Relaxed crystal structures

LiGaTe2 (Pna21), relaxed in r2SCANh:
{"group": "Pna2_1", "cell": {"a": 7.459, "b": 8.968, "c": 7.178}, "sites": [["Ga", "4a", 0.073, 0.1264, 0], ["Li", "4a", 0.089, 0.6216, -0.0022], ["Te", "4a", 0.0657, 0.119, 0.3667], ["Te", "4a", 0.0932, 0.6338, 0.3827]]}

NaGaTe2 (Pna21), relaxed in r2SCANh:
{"group": "Pna2_1", "cell": {"a": 7.387, "b": 10.221, "c": 7.234}, "sites": [["Ga", "4a", 0.0645, 0.1264, 0], ["Na", "4a", 0.0708, 0.6173, -0.0276], ["Te", "4a", 0.0277, 0.0998, 0.3589], ["Te", "4a", 0.0954, 0.6567, 0.4]]}

Na2Ga2Te3 (R32), relaxed in r2SCANh:
{"group": "R32", "cell": {"a": 7.378, "c": 27.081}, "sites": [["Na", "3a", 0, 0, 0], ["Na", "9e", 0.6688, 0, 0.5], ["Ga", "6c", 0, 0, 0.2885], ["Ga", "6c", 0, 0, 0.3785], ["Te", "18f", 0.3389, 0.0005, 0.0842]]}

K2Ga2Te3 (R32), relaxed in r2SCANh:
{"group": "R32", "cell": {"a": 7.636, "c": 28.734}, "sites": [["K", "3a", 0, 0, 0], ["K", "9e", 0.6568, 0, 0.5], ["Ga", "6c", 0, 0, 0.2906], ["Ga", "6c", 0, 0, 0.3762], ["Te", "18f", 0.3564, -0.0003, 0.0801]]}

CsGaTe2 (P63mc), relaxed in r2SCANh:
{"group": "P6_3mc", "cell": {"a": 12.882, "c": 7.242}, "sites": [["Ga", "6c", 0.4453, 0.5547, 0], ["Te", "6c", 0.4465, 0.5535, 0.3654], ["Te", "6c", 0.2171, 0.7829, 0.894], ["Cs", "6c", 0.8509, 0.1491, 0.9023]]}

CsGaTe2 (C2/c), relaxed in r2SCANh:
{"group": "C2/c", "cell": {"a": 8.289, "b": 13.285, "c": 6.713, "beta": 114.73}, "sites": [["Cs", "4e", 0, 0.3664, 0.25], ["Ga", "4e", 0, 0.9967, 0.25], ["Te", "8f", 0.1858, 0.1103, 0.1022]]}

Mg4Ga6Te13 (I-43m), relaxed in r2SCANh:
{"group": "I-43m", "cell": {"a": 11.938}, "sites": [["Ga", "12d", 0.25, 0.5, 0], ["Te", "24g", 0.1343, 0.1343, 0.3744], ["Te", "2a", 0, 0, 0], ["Mg", "8c", 0.139, 0.139, 0.139]]}

NaLiGa2Te4 (I-4), relaxed in r2SCANh:
{"group": "I-4", "cell": {"a": 6.749, "c": 11.295}, "sites": [["Ga", "2a", 0, 0, 0], ["Ga", "2c", 0, 0.5, 0.25], ["Li", "2b", 0, 0, 0.5], ["Na", "2d", 0, 0.5, 0.75], ["Te", "8g", 0.211, 0.2608, 0.1186]]}

Cs3NaGa4Te6 (C2/m), relaxed in r2SCANh:
{"group": "C2/m", "cell": {"a": 7.686, "b": 13.33, "c": 10.278, "beta": 104.27}, "sites": [["Cs", "2a", 0, 0, 0], ["Na", "2d", 0, 0.5, 0.5], ["Cs", "4g", 0, 0.3401, 0], ["Ga", "8j", 0.0405, 0.1674, 0.6214], ["Te", "4i", 0.2277, 0, 0.7123], ["Te", "8j", 0.2542, 0.1724, 0.2816]]}

MgGa2Te4 (I-4), relaxed in r2SCANh:
{"group": "I-4", "cell": {"a": 6.218, "c": 11.787}, "sites": [["Ga", "2a", 0, 0, 0], ["Ga", "2c", 0, 0.5, 0.25], ["Mg", "2d", 0, 0.5, 0.75], ["Te", "8g", 0.2445, 0.2692, 0.1146]]}

KGaTe2 (Fdd2), relaxed in r2SCANh:
{"group": "Fdd2", "cell": {"a": 11.413, "b": 10.459, "c": 9.79}, "sites": [["Ga", "8a", 0, 0, 0], ["K", "8a", 0, 0, 0.5556], ["Te", "16b", 0.2045, 0.0375, 0.1175]]}
